Relaxed surfaces of Zn2CuGaTe4 (I-42m)

Miller indices refer to the conventional cell with roughly a = 6.0 Å, c = 12.1 Å. A slab's termination, or an adsorbate's site, needn't be the most stable one. Unless it was free, the lattice is the bulk crystal's, which may come from another functional.

A (102) slab with O added as an adsorbate (4 Cu, 4 Ga, 1 O, 16 Te and 8 Zn atoms), relaxed in r2SCAN+rVV10 with the first 16 atoms held:
33
Lattice="6.0413 0 0 0 17.0638 0 0 0 20.7399" pbc="T T F"
Te 1.513 14.88 5.638
Te 1.521 2.106 5.677
Te 1.441 6.346 5.721
Te 1.549 10.652 5.735
Cu 0.356 12.787 6.44
Ga 0.326 4.158 6.525
Zn 0.287 8.576 6.516
Zn 0.335 16.963 6.471
Cu 2.825 2.091 7.914
Zn 2.923 6.412 7.905
Zn 2.78 14.849 7.887
Ga 2.831 10.746 7.99
Te 4.462 12.799 8.045
Te 4.341 -0.001 8.067
Te 4.363 4.19 8.148
Te 4.386 8.55 8.189
Te 1.235 6.463 10.013
Te 1.405 2.062 10.097
Te 1.339 10.638 10.176
Te 1.462 14.852 10.173
Ga 5.894 16.918 10.226
Cu 5.818 8.602 10.314
Zn 5.795 12.83 10.347
Zn 5.912 4.193 10.386
Zn 3.379 1.813 11.723
Ga 3.028 6.697 11.821
Zn 3.378 10.713 11.754
Cu 3.391 14.767 11.767
Te 4.653 16.831 12.5
O 3.088 5.103 12.644
Te 4.558 8.531 12.569
Te 4.587 12.744 12.629
Te 4.626 3.881 12.66

A (102) slab with O added as an adsorbate (4 Cu, 4 Ga, 1 O, 16 Te and 8 Zn atoms), relaxed in r2SCAN+rVV10 with the first 16 atoms held:
33
Lattice="6.0413 0 0 0 17.0638 0 0 0 20.7399" pbc="T T F"
Te 1.513 14.88 5.638
Te 1.521 2.106 5.677
Te 1.441 6.346 5.721
Te 1.549 10.652 5.735
Cu 0.356 12.787 6.44
Ga 0.326 4.158 6.525
Zn 0.287 8.576 6.516
Zn 0.335 16.963 6.471
Cu 2.825 2.091 7.914
Zn 2.923 6.412 7.905
Zn 2.78 14.849 7.887
Ga 2.831 10.746 7.99
Te 4.462 12.799 8.045
Te 4.341 -0.001 8.067
Te 4.363 4.19 8.148
Te 4.386 8.55 8.189
Te 1.31 2.074 10.061
Te 1.348 6.459 10.089
Te 1.319 10.614 10.159
Te 1.459 14.839 10.163
Cu 5.83 8.529 10.333
Zn 5.811 12.797 10.328
Ga 5.85 16.872 10.274
Zn 5.905 4.249 10.359
Ga 3.372 6.608 11.689
Zn 3.057 2.374 11.848
Zn 3.332 10.774 11.75
Cu 3.352 14.868 11.785
Te 4.46 4.46 12.543
Te 4.55 8.644 12.579
Te 4.568 12.808 12.593
Te 4.842 16.636 12.67
O 4.102 1.346 12.94

A (102) slab with O added as an adsorbate (4 Cu, 4 Ga, 1 O, 16 Te and 8 Zn atoms), relaxed in r2SCAN+rVV10 with the first 16 atoms held:
33
Lattice="6.0413 0 0 0 17.0638 0 0 0 20.7399" pbc="T T F"
Te 1.513 14.88 5.638
Te 1.521 2.106 5.677
Te 1.441 6.346 5.721
Te 1.549 10.652 5.735
Cu 0.356 12.787 6.44
Ga 0.326 4.158 6.525
Zn 0.287 8.576 6.516
Zn 0.335 16.963 6.471
Cu 2.825 2.091 7.914
Zn 2.923 6.412 7.905
Zn 2.78 14.849 7.887
Ga 2.831 10.746 7.99
Te 4.462 12.799 8.045
Te 4.341 -0.001 8.067
Te 4.363 4.19 8.148
Te 4.386 8.55 8.189
Te 1.352 2.073 10.049
Te 1.372 6.428 10.101
Te 1.407 10.586 10.181
Te 1.396 14.893 10.241
Zn 5.943 4.223 10.341
Cu 5.874 8.514 10.311
Zn 5.898 12.764 10.26
Ga 5.812 16.958 10.268
Zn 3.296 2.113 11.717
Ga 3.374 6.523 11.735
O 4.875 12.009 11.677
Zn 3.422 10.714 11.778
Cu 3.174 14.991 12.035
Te 4.528 0.032 12.521
Te 4.464 4.314 12.527
Te 4.63 8.54 12.579
Te 3.947 12.947 13.245

A (102) slab with O added as an adsorbate (4 Cu, 4 Ga, 1 O, 16 Te and 8 Zn atoms, net moment 0.7 μB), relaxed in r2SCAN+rVV10 with the first 16 atoms held:
33
Lattice="6.0413 0 0 0 17.0638 0 0 0 20.7399" pbc="T T F"
Te 1.513 14.88 5.638
Te 1.521 2.106 5.677
Te 1.441 6.346 5.721
Te 1.549 10.652 5.735
Cu 0.356 12.787 6.44
Ga 0.326 4.158 6.525
Zn 0.287 8.576 6.516
Zn 0.335 16.963 6.471
Cu 2.825 2.091 7.914
Zn 2.923 6.412 7.905
Zn 2.78 14.849 7.887
Ga 2.831 10.746 7.99
Te 4.462 12.799 8.045
Te 4.341 -0.001 8.067
Te 4.363 4.19 8.148
Te 4.386 8.55 8.189
Te 1.313 2.201 10.053
Te 1.718 6.366 10.248
Te 1.273 10.466 10.196
Te 1.397 14.87 10.161
Ga 5.878 17.031 10.244
O 4.966 6.422 10.428
Cu 5.875 8.14 10.445
Zn 5.784 12.754 10.369
Zn 5.761 4.544 10.503
Cu 3.321 14.924 11.747
Zn 3.241 2.088 11.75
Ga 3.782 6.46 11.839
Zn 3.288 10.654 11.834
Te 4.541 17.024 12.462
Te 4.443 12.823 12.561
Te 4.471 4.112 12.82
Te 4.634 8.696 12.829

A (102) slab with S added as an adsorbate (4 Cu, 4 Ga, 1 S, 16 Te and 8 Zn atoms), relaxed in r2SCAN+rVV10 with the first 16 atoms held:
33
Lattice="6.0413 0 0 0 17.0638 0 0 0 20.7399" pbc="T T F"
Te 1.513 14.88 5.638
Te 1.521 2.106 5.677
Te 1.441 6.346 5.721
Te 1.549 10.652 5.735
Cu 0.356 12.787 6.44
Ga 0.326 4.158 6.525
Zn 0.287 8.576 6.516
Zn 0.335 16.963 6.471
Cu 2.825 2.091 7.914
Zn 2.923 6.412 7.905
Zn 2.78 14.849 7.887
Ga 2.831 10.746 7.99
Te 4.462 12.799 8.045
Te 4.341 -0.001 8.067
Te 4.363 4.19 8.148
Te 4.386 8.55 8.189
Te 1.345 2.062 10.056
Te 1.421 6.378 10.115
Te 1.307 10.657 10.141
Cu 5.982 8.512 10.19
Te 1.427 14.853 10.199
Ga 5.851 16.924 10.253
Zn 5.895 4.197 10.4
Zn 5.741 12.836 10.355
Zn 3.264 1.967 11.757
Cu 3.372 14.792 11.806
Ga 3.331 6.419 11.9
Zn 3.053 10.734 12.033
S 5.142 7.814 12.14
Te 4.546 16.945 12.496
Te 4.423 4.159 12.59
Te 4.531 12.7 12.638
Te 3.178 8.539 13.56

A (102) slab with S added as an adsorbate (4 Cu, 4 Ga, 1 S, 16 Te and 8 Zn atoms), relaxed in r2SCAN+rVV10 with the first 16 atoms held:
33
Lattice="6.0413 0 0 0 17.0638 0 0 0 20.7399" pbc="T T F"
Te 1.513 14.88 5.638
Te 1.521 2.106 5.677
Te 1.441 6.346 5.721
Te 1.549 10.652 5.735
Cu 0.356 12.787 6.44
Ga 0.326 4.158 6.525
Zn 0.287 8.576 6.516
Zn 0.335 16.963 6.471
Cu 2.825 2.091 7.914
Zn 2.923 6.412 7.905
Zn 2.78 14.849 7.887
Ga 2.831 10.746 7.99
Te 4.462 12.799 8.045
Te 4.341 -0.001 8.067
Te 4.363 4.19 8.148
Te 4.386 8.55 8.189
Te 1.32 6.414 10.034
Te 1.372 2.096 10.053
Te 1.373 10.61 10.247
Te 1.451 14.918 10.182
Ga 5.853 16.965 10.247
Zn 5.911 4.216 10.316
Cu 5.827 8.519 10.313
Zn 5.842 12.842 10.351
Zn 3.321 2.099 11.716
Zn 3.493 10.869 11.767
Cu 3.376 15.029 11.775
Ga 2.968 6.302 12.005
Te 4.598 0.051 12.516
Te 4.49 4.303 12.531
Te 4.578 12.991 12.594
Te 4.85 8.802 12.671
S 2.706 7.864 13.51

A (102) slab with S added as an adsorbate (4 Cu, 4 Ga, 1 S, 16 Te and 8 Zn atoms), relaxed in r2SCAN+rVV10 with the first 16 atoms held:
33
Lattice="6.0413 0 0 0 17.0638 0 0 0 20.7399" pbc="T T F"
Te 1.513 14.88 5.638
Te 1.521 2.106 5.677
Te 1.441 6.346 5.721
Te 1.549 10.652 5.735
Cu 0.356 12.787 6.44
Ga 0.326 4.158 6.525
Zn 0.287 8.576 6.516
Zn 0.335 16.963 6.471
Cu 2.825 2.091 7.914
Zn 2.923 6.412 7.905
Zn 2.78 14.849 7.887
Ga 2.831 10.746 7.99
Te 4.462 12.799 8.045
Te 4.341 -0.001 8.067
Te 4.363 4.19 8.148
Te 4.386 8.55 8.189
Te 1.359 2.066 10.061
Te 1.354 6.421 10.102
Te 1.422 10.605 10.188
Te 1.384 14.913 10.163
Ga 5.813 16.967 10.249
Zn 5.94 4.217 10.343
Cu 5.875 8.532 10.321
Zn 5.854 12.79 10.276
Zn 3.307 2.023 11.734
Ga 3.348 6.465 11.75
Zn 3.351 10.764 11.946
Cu 3.019 15 12.068
S 5.274 12.125 12.388
Te 4.451 4.247 12.524
Te 4.535 16.978 12.512
Te 4.576 8.507 12.566
Te 3.195 12.938 13.492

A (102) slab with S added as an adsorbate (4 Cu, 4 Ga, 1 S, 16 Te and 8 Zn atoms), relaxed in r2SCAN+rVV10 with the first 16 atoms held:
33
Lattice="6.0413 0 0 0 17.0638 0 0 0 20.7399" pbc="T T F"
Te 1.513 14.88 5.638
Te 1.521 2.106 5.677
Te 1.441 6.346 5.721
Te 1.549 10.652 5.735
Cu 0.356 12.787 6.44
Ga 0.326 4.158 6.525
Zn 0.287 8.576 6.516
Zn 0.335 16.963 6.471
Cu 2.825 2.091 7.914
Zn 2.923 6.412 7.905
Zn 2.78 14.849 7.887
Ga 2.831 10.746 7.99
Te 4.462 12.799 8.045
Te 4.341 -0.001 8.067
Te 4.363 4.19 8.148
Te 4.386 8.55 8.189
Te 1.441 2.082 10.037
Te 1.322 6.406 10.107
Te 1.427 14.85 10.141
Te 1.313 10.634 10.186
Ga 5.931 16.955 10.174
Cu 5.856 8.523 10.328
Zn 5.908 4.169 10.369
Zn 5.756 12.824 10.365
Ga 3.32 6.453 11.755
Zn 3.351 10.802 11.79
Zn 3.092 1.896 12.03
Cu 3.034 15.017 12.077
Te 4.383 4.202 12.531
Te 4.517 8.551 12.547
Te 4.452 12.959 12.593
Te 5.44 0.4 12.703
S 3.083 16.954 13.201

A (102) slab (4 Cu, 4 Ga, 16 Te and 8 Zn atoms), relaxed in r2SCAN+rVV10 with the first 16 atoms held:
32
Lattice="6.0413 0 0 0 17.0638 0 0 0 20.7399" pbc="T T F"
Te 1.513 14.88 5.638
Te 1.521 2.106 5.677
Te 1.441 6.346 5.721
Te 1.549 10.652 5.735
Cu 0.356 12.787 6.44
Ga 0.326 4.158 6.525
Zn 0.287 8.576 6.516
Zn 0.335 16.963 6.471
Cu 2.825 2.091 7.914
Zn 2.923 6.412 7.905
Zn 2.78 14.849 7.887
Ga 2.831 10.746 7.99
Te 4.462 12.799 8.045
Te 4.341 -0.001 8.067
Te 4.363 4.19 8.148
Te 4.386 8.55 8.189
Te 1.365 2.071 10.051
Te 1.345 6.43 10.095
Te 1.324 10.624 10.173
Te 1.443 14.884 10.194
Ga 5.854 16.937 10.246
Zn 5.945 4.212 10.331
Cu 5.856 8.533 10.317
Zn 5.8 12.836 10.353
Zn 3.309 2.037 11.721
Ga 3.353 6.456 11.707
Zn 3.36 10.713 11.768
Cu 3.382 14.89 11.795
Te 4.461 4.269 12.517
Te 4.574 17.027 12.502
Te 4.552 8.507 12.552
Te 4.535 12.798 12.602
